Relaxed structures from a DFT study of these cases:
- the reaction Hacac → acac* + H* (by O-H scission; Hacac = acetylacetone (enol)) on hydroxylated monoclinic ZrO2(-111), with 4.5 bridging OH per nm²
- the reaction OH* + Hacac → acac* + H2O (Hacac = acetylacetone (enol)) on hydroxylated monoclinic ZrO2(-111), with 4.5 bridging OH per nm²
- acetylacetone (enol) adsorbed on hydroxylated monoclinic ZrO2(-111), with 4.5 bridging OH per nm²

They can include metastable forms and reference structures, such as a clean host or a free molecule. Learned potentials proposed many of the starting structures, and made any amorphous part.

A slab (C5H20O80Zr36), relaxed in r2SCAN+rVV10 with the first 45 atoms held:
141
Lattice="11.9703 0 0 -4.9808 11.1149 0 0 0 32.5" pbc="T T F"
H 0.136 2.003 6.001
H 6.455 5.707 6.001
H 0.808 9.414 6
H 7.439 2.71 6.131
H 1.79 6.416 6.131
H -3.862 10.115 6.135
O -0.314 2.757 6.399
O 6.005 6.461 6.4
O 0.357 10.167 6.4
O 7.946 3.331 6.665
O 2.297 7.037 6.664
O -3.355 10.739 6.665
O 10.665 0.424 7.316
O 5.014 4.129 7.315
O -0.636 7.834 7.316
O 4.15 0.677 7.63
O 8.146 0.699 7.563
Zr 9.684 2.355 7.648
O -1.501 4.382 7.631
O 2.496 4.404 7.561
Zr 4.033 6.059 7.648
O -3.154 8.109 7.562
O 4.819 8.087 7.63
Zr -1.617 9.764 7.648
Zr 3.741 2.632 8.046
Zr -1.91 6.337 8.046
Zr 4.411 10.042 8.046
Zr 6.226 0.108 8.101
Zr 0.575 3.813 8.1
Zr 6.894 7.518 8.101
O 1.75 2.014 8.175
O 8.07 5.719 8.178
O 2.42 9.424 8.178
Zr 0.501 0.4 8.405
Zr 6.821 4.106 8.405
Zr 1.17 7.811 8.405
O 5.89 2.14 8.743
O 0.24 5.845 8.743
O 6.559 9.55 8.743
O -0.659 2.231 9.026
O 5.661 5.936 9.027
O 0.01 9.641 9.027
O 8.57 3.07 9.241
O 2.919 6.775 9.241
O -2.731 10.48 9.241
O 3.799 3.014 9.997
O -1.85 6.716 9.984
O 4.473 10.442 9.976
O 6.674 0.21 10.326
O 1.048 3.898 10.326
O 7.352 7.595 10.303
O 0.245 0.319 10.55
O 6.564 4.025 10.54
O 0.907 7.726 10.551
Zr -0.079 5.734 10.844
Zr 6.231 9.436 10.833
Zr 5.548 2.05 10.87
O 4.242 0.463 11.031
O -1.4 4.169 10.983
O 4.91 7.877 10.989
Zr -0.271 2.345 11.171
Zr 8.629 3.569 11.243
Zr 6.031 6.045 11.163
Zr 0.378 9.765 11.201
Zr 2.963 7.274 11.253
Zr -2.68 10.956 11.275
O 9.753 1.733 11.436
O 4.09 5.442 11.421
O -1.558 9.123 11.431
Zr 8.422 0.163 11.555
Zr 2.802 3.858 11.612
Zr -2.88 7.557 11.568
O 1.798 1.867 11.892
O 8.089 5.579 11.883
O 2.434 9.309 11.863
O 7.321 2.012 12.11
O 1.66 5.697 12.112
O -4.013 9.383 12.085
O -1.129 6.558 12.439
O 5.184 10.263 12.418
O 4.569 2.902 12.48
O -0.197 2.89 13.184
O 6.101 6.565 13.186
O 0.426 10.25 13.256
O 9.039 3.691 13.383
O 3.341 7.405 13.376
O -2.32 10.998 13.41
O 8.117 0.072 13.67
O 2.448 3.767 13.723
O -3.199 7.465 13.675
Zr 1.553 1.754 14.006
Zr 7.832 5.493 14.022
Zr 2.191 9.205 14.013
O 0.233 0.186 14.147
O 6.609 3.862 14.232
O 0.909 7.582 14.159
Zr 7.899 2.113 14.261
Zr 2.091 5.818 14.294
Zr -3.584 9.486 14.294
Zr 5.258 10.682 14.343
Zr -1.068 6.976 14.374
Zr 4.586 3.35 14.482
O 4.16 5.302 14.742
O 9.881 1.547 14.756
Zr -1.296 3.583 14.78
Zr 4.957 7.292 14.758
O 6.477 8.918 14.839
O 0.182 5.219 14.894
O -1.528 8.902 14.934
Zr -0.74 10.849 14.945
O 5.976 1.42 14.98
O 3.361 1.719 14.989
O -2.334 5.483 15.116
O 3.987 9.197 15.113
O 1.102 9.813 15.733
O 0.418 2.538 15.756
O 6.692 6.292 15.75
H 5.813 1.62 15.924
O 8.685 3.137 16.016
O 2.938 6.885 16.011
O -2.888 10.564 16.015
H 0.949 3.11 16.32
H 7.209 6.901 16.288
H 1.59 0.196 16.362
H 8.195 3.869 16.409
H 2.471 7.636 16.395
H 1.441 10.269 16.507
O 5.01 3.227 16.665
O 4.61 0.392 17.047
H 3.656 5.299 17.569
C 4.326 3.283 17.736
C 3.946 0.816 18.048
C 4.122 4.65 18.317
H -2.246 10.219 18.308
C 3.789 2.165 18.395
H 5.103 5.085 18.523
C -1.636 10.876 18.931
H 3.528 4.639 19.229
H 3.239 2.364 19.306
H -0.829 10.267 19.345
H 2.752 0.174 19.745

A slab (C5H18O79Zr36), relaxed in r2SCAN+rVV10 with the first 45 atoms held:
138
Lattice="11.9703 0 0 -4.9808 11.1149 0 0 0 32.5" pbc="T T F"
H 0.136 2.003 6.001
H 6.455 5.707 6.001
H 0.808 9.414 6
H 7.439 2.711 6.131
H 1.79 6.416 6.131
H -3.862 10.115 6.135
O -0.314 2.757 6.399
O 6.005 6.461 6.4
O 0.357 10.167 6.4
O 7.946 3.331 6.665
O 2.297 7.037 6.664
O -3.355 10.739 6.665
O 10.665 0.424 7.316
O 5.014 4.129 7.315
O -0.636 7.834 7.316
O 4.149 0.677 7.63
O 8.146 0.699 7.563
Zr 9.684 2.355 7.648
O -1.501 4.382 7.631
O 2.496 4.404 7.561
Zr 4.033 6.059 7.648
O -3.155 8.109 7.562
O 4.819 8.087 7.63
Zr -1.617 9.764 7.648
Zr 3.741 2.632 8.046
Zr -1.91 6.337 8.046
Zr 4.411 10.042 8.046
Zr 6.226 0.108 8.101
Zr 0.575 3.813 8.1
Zr 6.894 7.518 8.101
O 1.751 2.014 8.175
O 8.07 5.719 8.178
O 2.42 9.424 8.178
Zr 0.501 0.4 8.405
Zr 6.821 4.106 8.405
Zr 1.17 7.811 8.405
O 5.89 2.14 8.743
O 0.24 5.845 8.743
O 6.559 9.55 8.743
O -0.659 2.231 9.026
O 5.661 5.936 9.027
O 0.01 9.641 9.027
O 8.57 3.07 9.241
O 2.919 6.775 9.241
O -2.731 10.48 9.241
O 3.792 3.005 9.988
O -1.844 6.713 9.992
O 4.468 10.414 9.99
O 6.683 0.199 10.32
O 1.029 3.902 10.325
O 7.357 7.603 10.318
O 0.248 0.315 10.544
O 6.557 4.015 10.542
O 0.907 7.725 10.549
Zr 5.566 2.037 10.846
Zr 6.216 9.436 10.829
Zr -0.102 5.747 10.886
O 4.249 0.467 11.016
O -1.407 4.17 11.028
O 4.915 7.875 11.019
Zr -0.281 2.342 11.168
Zr 6.039 6.042 11.165
Zr 0.392 9.747 11.177
Zr 8.618 3.549 11.261
Zr 2.966 7.255 11.256
Zr -2.664 10.991 11.257
O 9.739 1.725 11.402
O 4.089 5.428 11.407
O -1.564 9.151 11.443
Zr 8.429 0.164 11.588
Zr 2.77 3.86 11.586
Zr -2.835 7.531 11.585
O 1.767 1.88 11.889
O 8.094 5.567 11.874
O 2.461 9.285 11.858
O 7.301 1.992 12.113
O 1.653 5.695 12.113
O -4 9.399 12.084
O 4.531 2.884 12.44
O -1.107 6.603 12.493
O 5.257 10.324 12.454
O -0.247 2.793 13.204
O 6.082 6.515 13.189
O 0.454 10.238 13.2
O 8.979 3.647 13.395
O 3.334 7.356 13.389
O -2.364 11.112 13.434
O 8.108 0.039 13.671
O 2.428 3.749 13.692
O -3.226 7.427 13.674
Zr 7.837 5.462 14.017
Zr 2.219 9.171 14
Zr 1.506 1.783 14.053
Zr -3.624 9.457 14.132
O 0.897 7.594 14.207
Zr 7.764 2.078 14.334
O 6.571 3.877 14.267
Zr 2.064 5.79 14.313
Zr 4.574 3.257 14.383
Zr 5.254 10.666 14.407
O 0.291 0.15 14.466
Zr -1.092 7.048 14.542
O 5.822 1.508 14.813
O 9.823 1.512 14.806
Zr -1.357 3.56 14.787
O 0.167 5.195 14.841
O 4.161 5.214 14.811
Zr 4.96 7.22 14.776
O 6.486 8.856 14.822
O -1.73 9.101 14.833
Zr -0.602 10.985 14.82
O 3.295 1.746 15.134
O -2.345 5.467 15.105
O 4.005 9.15 15.111
O 1.195 10.002 15.652
O 0.364 2.612 15.776
O 6.706 6.255 15.763
O 8.644 3.152 16.031
O 2.951 6.848 16.028
H 7.226 6.908 16.245
H 0.879 3.233 16.301
H 8.19 3.91 16.417
H 2.531 7.626 16.41
H 1.158 9.659 16.551
O -0.695 7.518 16.663
O -1.033 10.67 16.92
C -0.16 7.765 17.771
H 1.236 6.17 17.868
C -0.561 10.31 18.04
C -0.087 9.034 18.407
C 0.442 6.586 18.494
H -0.323 5.813 18.595
H 5.152 1.079 18.69
C 4.497 0.291 19.07
H 3.505 0.734 19.179
H 0.343 8.998 19.399
H 0.847 6.835 19.472
H -0.124 11.068 20.039

A slab (C5H18O79Zr36), relaxed in r2SCAN+rVV10 with the first 45 atoms held:
138
Lattice="11.9703 0 0 -4.9808 11.1149 0 0 0 32.5" pbc="T T F"
H 0.136 2.003 6.001
H 6.455 5.707 6.001
H 0.808 9.414 6
H 7.439 2.71 6.131
H 1.79 6.416 6.131
H -3.862 10.115 6.135
O -0.314 2.757 6.399
O 6.005 6.461 6.4
O 0.357 10.167 6.4
O 7.946 3.331 6.665
O 2.297 7.037 6.664
O -3.355 10.739 6.665
O 10.665 0.424 7.316
O 5.014 4.129 7.315
O -0.636 7.834 7.316
O 4.15 0.677 7.63
O 8.146 0.699 7.563
Zr 9.684 2.355 7.648
O -1.501 4.382 7.631
O 2.496 4.404 7.561
Zr 4.033 6.059 7.648
O -3.154 8.109 7.562
O 4.819 8.087 7.63
Zr -1.617 9.764 7.648
Zr 3.741 2.632 8.046
Zr -1.91 6.337 8.046
Zr 4.411 10.042 8.046
Zr 6.226 0.108 8.101
Zr 0.575 3.813 8.1
Zr 6.894 7.518 8.101
O 1.75 2.014 8.175
O 8.07 5.719 8.178
O 2.42 9.424 8.178
Zr 0.501 0.4 8.405
Zr 6.821 4.106 8.405
Zr 1.17 7.811 8.405
O 5.89 2.14 8.743
O 0.24 5.845 8.743
O 6.559 9.55 8.743
O -0.659 2.231 9.026
O 5.661 5.936 9.027
O 0.01 9.641 9.027
O 8.57 3.07 9.241
O 2.919 6.775 9.241
O -2.731 10.48 9.241
O 3.793 3.006 9.988
O -1.844 6.712 9.99
O 4.466 10.414 9.993
O 6.685 0.199 10.321
O 1.029 3.9 10.323
O 7.356 7.605 10.318
O 0.248 0.315 10.543
O 6.556 4.013 10.543
O 0.907 7.725 10.548
Zr 5.566 2.036 10.847
Zr 6.213 9.438 10.83
Zr -0.099 5.744 10.88
O 4.247 0.469 11.012
O -1.406 4.168 11.029
O 4.916 7.876 11.023
Zr -0.282 2.34 11.167
Zr 6.038 6.042 11.167
Zr 0.395 9.746 11.175
Zr 8.618 3.547 11.261
Zr 2.964 7.257 11.261
Zr -2.663 10.99 11.255
O 9.738 1.723 11.403
O 4.088 5.428 11.407
O -1.565 9.15 11.442
Zr 8.426 0.159 11.596
Zr 2.771 3.862 11.586
Zr -2.839 7.532 11.579
O 1.768 1.879 11.888
O 8.093 5.564 11.873
O 2.463 9.284 11.864
O 7.302 1.99 12.118
O 1.652 5.695 12.111
O -4.002 9.403 12.086
O 4.535 2.887 12.443
O -1.11 6.599 12.483
O 5.26 10.331 12.458
O -0.247 2.786 13.205
O 6.08 6.506 13.19
O 0.461 10.249 13.181
O 2.619 -0.001 13.436
O 8.979 3.65 13.397
O 3.33 7.356 13.391
O 8.102 0.035 13.689
O 2.427 3.752 13.69
O -3.231 7.423 13.665
Zr 1.507 1.786 14.05
Zr 7.833 5.465 14.018
Zr 2.209 9.173 14.022
Zr -3.618 9.451 14.133
O 0.896 7.587 14.201
Zr 7.773 2.077 14.339
O 6.577 3.87 14.292
Zr 2.067 5.79 14.321
Zr 4.577 3.261 14.385
Zr 5.261 10.663 14.413
O 0.305 0.147 14.5
Zr -1.083 7.044 14.515
O 5.829 1.484 14.804
O 9.831 1.513 14.8
Zr -1.356 3.561 14.786
O 0.162 5.192 14.832
O 4.166 5.213 14.803
Zr 4.955 7.223 14.78
O 6.488 8.852 14.814
O -1.714 9.083 14.802
Zr -0.595 11.004 14.8
O 3.294 1.762 15.131
O -2.345 5.477 15.109
O 4.011 9.154 15.108
O 1.109 9.906 15.688
O 0.371 2.619 15.783
O 6.713 6.269 15.766
O 8.659 3.152 16.034
O 2.957 6.846 16.015
H 7.224 6.944 16.229
H 0.878 3.271 16.278
H 0.687 9.284 16.299
H 8.184 3.895 16.424
H 2.513 7.579 16.455
O -0.683 7.58 16.706
O -1.138 10.646 16.861
H 1.496 0.66 17.386
H -2.307 5.681 17.512
C -1.602 7.682 17.579
C -2.062 10.207 17.612
C -2.285 8.86 17.952
C 2.012 0.138 18.199
C -1.994 6.403 18.271
H 2.621 0.888 18.708
H -3.067 8.71 18.686
H -1.108 5.988 18.756
H -3.705 10.845 18.889
H -2.783 6.532 19.008

A slab (C5H18O79Zr36), relaxed in r2SCAN+rVV10 with the first 45 atoms held:
138
Lattice="11.9703 0 0 -4.9808 11.1149 0 0 0 32.5" pbc="T T F"
H 0.136 2.003 6.001
H 6.455 5.707 6.001
H 0.808 9.414 6
H 7.439 2.71 6.131
H 1.79 6.416 6.131
H -3.862 10.115 6.135
O -0.314 2.757 6.399
O 6.005 6.461 6.4
O 0.357 10.167 6.4
O 7.946 3.331 6.665
O 2.297 7.037 6.664
O -3.355 10.739 6.665
O 10.665 0.424 7.316
O 5.014 4.129 7.315
O -0.636 7.834 7.316
O 4.15 0.677 7.63
O 8.146 0.699 7.563
Zr 9.684 2.355 7.648
O -1.501 4.382 7.631
O 2.496 4.404 7.561
Zr 4.033 6.059 7.648
O -3.154 8.109 7.562
O 4.819 8.087 7.63
Zr -1.617 9.764 7.648
Zr 3.741 2.632 8.046
Zr -1.91 6.337 8.046
Zr 4.411 10.042 8.046
Zr 6.226 0.108 8.101
Zr 0.575 3.813 8.1
Zr 6.894 7.518 8.101
O 1.75 2.014 8.175
O 8.07 5.719 8.178
O 2.42 9.424 8.178
Zr 0.501 0.4 8.405
Zr 6.821 4.106 8.405
Zr 1.17 7.811 8.405
O 5.89 2.14 8.743
O 0.24 5.845 8.743
O 6.559 9.55 8.743
O -0.659 2.231 9.026
O 5.661 5.936 9.027
O 0.01 9.641 9.027
O 8.57 3.07 9.241
O 2.919 6.775 9.241
O -2.731 10.48 9.24
O 3.791 3.023 9.987
O -1.852 6.706 9.995
O 4.476 10.439 9.986
O 6.676 0.195 10.312
O 1.039 3.905 10.318
O 7.36 7.6 10.322
O 0.243 0.31 10.541
O 6.567 4.028 10.546
O 0.913 7.722 10.548
Zr -0.083 5.731 10.848
Zr 5.536 2.047 10.87
Zr 6.229 9.44 10.855
O 4.243 0.457 11.028
O -1.405 4.168 11.019
O 4.915 7.885 10.997
Zr -0.264 2.334 11.125
Zr 6.042 6.045 11.175
Zr 0.391 9.748 11.161
Zr 8.618 3.551 11.27
Zr 2.972 7.274 11.253
Zr -2.679 10.95 11.255
O 9.76 1.733 11.441
O 4.094 5.453 11.415
O -1.566 9.121 11.405
Zr 8.423 0.166 11.565
Zr 2.808 3.863 11.615
Zr -2.875 7.556 11.597
O 1.789 1.865 11.87
O 8.106 5.563 11.906
O 2.453 9.309 11.87
O 7.304 1.991 12.079
O 1.665 5.704 12.123
O -4.006 9.392 12.118
O 4.524 2.907 12.454
O -1.104 6.572 12.463
O 5.209 10.308 12.458
O -0.179 2.879 13.138
O 6.116 6.591 13.18
O 0.431 10.17 13.187
O 3.33 7.434 13.383
O -2.324 11.037 13.387
O 8.964 3.627 13.461
O 8.119 0.084 13.685
O 2.435 3.745 13.735
O -3.203 7.443 13.71
Zr 1.569 1.758 14.003
Zr 7.826 5.48 14.046
Zr 2.181 9.202 14.019
O 0.24 0.218 14.242
O 6.576 3.877 14.219
Zr 7.67 2.059 14.31
Zr 2.142 5.82 14.304
O 0.935 7.59 14.296
Zr -3.559 9.485 14.327
Zr -1.061 6.954 14.405
Zr 5.248 10.745 14.393
Zr 4.572 3.29 14.499
O 5.742 1.4 14.597
O 4.188 5.308 14.639
Zr -1.228 3.556 14.661
Zr 4.972 7.303 14.763
O -1.48 8.903 14.814
Zr -0.692 10.941 14.76
O 0.208 5.196 14.86
O 6.476 8.965 14.855
O 9.787 1.651 14.96
O 3.287 1.706 15.116
O -2.332 5.391 15.142
O 3.98 9.235 15.13
O 0.428 2.573 15.743
O 6.679 6.302 15.732
O 1.047 9.985 15.763
O 3.051 6.859 16.023
O -2.72 10.519 16.033
H 0.952 3.253 16.183
H 1.519 10.592 16.342
H 1.784 0.158 16.399
O 7.562 2.346 16.432
H 7.174 6.756 16.419
H 2.597 7.603 16.436
O 4.907 3.372 16.65
H 3.489 11.085 17.345
C 7.207 1.694 17.465
C 4.872 2.59 17.635
H 2.827 2.107 17.733
C 8.243 0.773 18.058
C 5.944 1.769 18.055
H 9.173 1.326 18.197
C 3.58 2.54 18.399
H 3.262 3.559 18.627
H 5.78 1.169 18.939
H 7.927 0.328 18.999
H 3.636 1.95 19.312

A slab (C5H18O79Zr36), relaxed in r2SCAN+rVV10 with the first 45 atoms held:
138
Lattice="11.9703 0 0 -4.9808 11.1149 0 0 0 32.5" pbc="T T F"
H 0.136 2.003 6.001
H 6.455 5.707 6.001
H 0.808 9.414 6
H 7.439 2.71 6.131
H 1.79 6.416 6.131
H -3.862 10.115 6.135
O -0.314 2.757 6.399
O 6.005 6.461 6.4
O 0.357 10.167 6.4
O 7.946 3.331 6.665
O 2.297 7.037 6.664
O -3.355 10.739 6.665
O 10.665 0.424 7.316
O 5.014 4.129 7.315
O -0.636 7.834 7.316
O 4.15 0.677 7.63
O 8.146 0.699 7.563
Zr 9.684 2.355 7.648
O -1.501 4.382 7.631
O 2.496 4.404 7.561
Zr 4.033 6.059 7.648
O -3.154 8.109 7.562
O 4.819 8.087 7.63
Zr -1.617 9.764 7.648
Zr 3.741 2.632 8.046
Zr -1.91 6.337 8.046
Zr 4.411 10.042 8.046
Zr 6.226 0.108 8.101
Zr 0.575 3.813 8.1
Zr 6.894 7.518 8.101
O 1.75 2.014 8.175
O 8.07 5.719 8.178
O 2.42 9.424 8.178
Zr 0.501 0.4 8.405
Zr 6.821 4.106 8.405
Zr 1.17 7.811 8.405
O 5.89 2.14 8.743
O 0.24 5.845 8.743
O 6.559 9.55 8.743
O -0.659 2.231 9.026
O 5.661 5.936 9.027
O 0.01 9.641 9.027
O 8.57 3.07 9.241
O 2.919 6.775 9.241
O -2.731 10.48 9.24
O 3.789 3.022 9.985
O -1.854 6.702 9.998
O 4.477 10.437 9.987
O 6.675 0.193 10.309
O 1.039 3.905 10.32
O 7.362 7.6 10.322
O 0.242 0.307 10.541
O 6.567 4.027 10.546
O 0.914 7.721 10.547
Zr -0.085 5.731 10.848
Zr 5.537 2.044 10.867
Zr 6.23 9.439 10.86
O 4.241 0.457 11.033
O -1.403 4.168 11.032
O 4.913 7.888 10.998
Zr -0.264 2.332 11.125
Zr 6.044 6.044 11.171
Zr 0.39 9.748 11.16
Zr 8.617 3.547 11.274
Zr 2.972 7.274 11.252
Zr -2.681 10.945 11.258
O 9.759 1.731 11.435
O 4.092 5.456 11.411
O -1.568 9.12 11.402
Zr 8.423 0.166 11.566
Zr 2.806 3.864 11.614
Zr -2.876 7.555 11.603
O 1.788 1.859 11.873
O 8.111 5.559 11.908
O 2.453 9.309 11.869
O 7.302 1.986 12.078
O 1.661 5.708 12.131
O -4.005 9.388 12.126
O 4.524 2.914 12.443
O -1.087 6.591 12.466
O 5.212 10.315 12.463
O -0.188 2.851 13.141
O 6.135 6.607 13.162
O 0.43 10.159 13.181
O 3.306 7.439 13.388
O -2.33 11.03 13.396
O 8.951 3.615 13.463
O 8.115 0.077 13.687
O 2.422 3.735 13.727
O -3.198 7.435 13.719
Zr 1.559 1.752 14.009
Zr 7.823 5.48 14.049
Zr 2.179 9.211 14.02
O 6.58 3.868 14.249
O 0.241 0.202 14.283
Zr 7.666 2.046 14.326
Zr 2.148 5.816 14.305
Zr -1.062 6.936 14.413
O 0.949 7.59 14.41
Zr -3.556 9.474 14.353
Zr 5.244 10.734 14.404
Zr 4.562 3.28 14.48
O 5.723 1.388 14.555
O 4.185 5.298 14.58
Zr -1.234 3.544 14.661
Zr 4.982 7.302 14.746
O 0.21 5.18 14.847
O -1.471 8.885 14.843
O 6.477 8.932 14.824
Zr -0.696 10.956 14.758
O 9.778 1.646 14.968
O 3.278 1.723 15.129
O -2.326 5.372 15.13
O 3.98 9.227 15.128
O 0.424 2.573 15.745
O 6.612 6.238 15.745
O 1.018 10.013 15.775
O 3.131 6.817 16.041
O -2.685 10.526 16.04
H 0.942 3.261 16.178
H 6.297 5.468 16.241
H 0.693 9.235 16.243
H 1.832 0.168 16.415
O 7.503 2.271 16.436
H 2.73 7.575 16.479
O 4.941 3.481 16.627
H 3.03 10.839 17.239
C 7.085 1.609 17.441
C 4.843 2.699 17.622
H 2.774 2.319 17.697
C 8.003 0.545 17.964
H 9.019 0.94 18.027
C 5.84 1.809 18.046
C 3.537 2.739 18.361
H 3.265 3.778 18.552
H 7.689 0.154 18.93
H 5.618 1.203 18.914
H 3.549 2.175 19.292
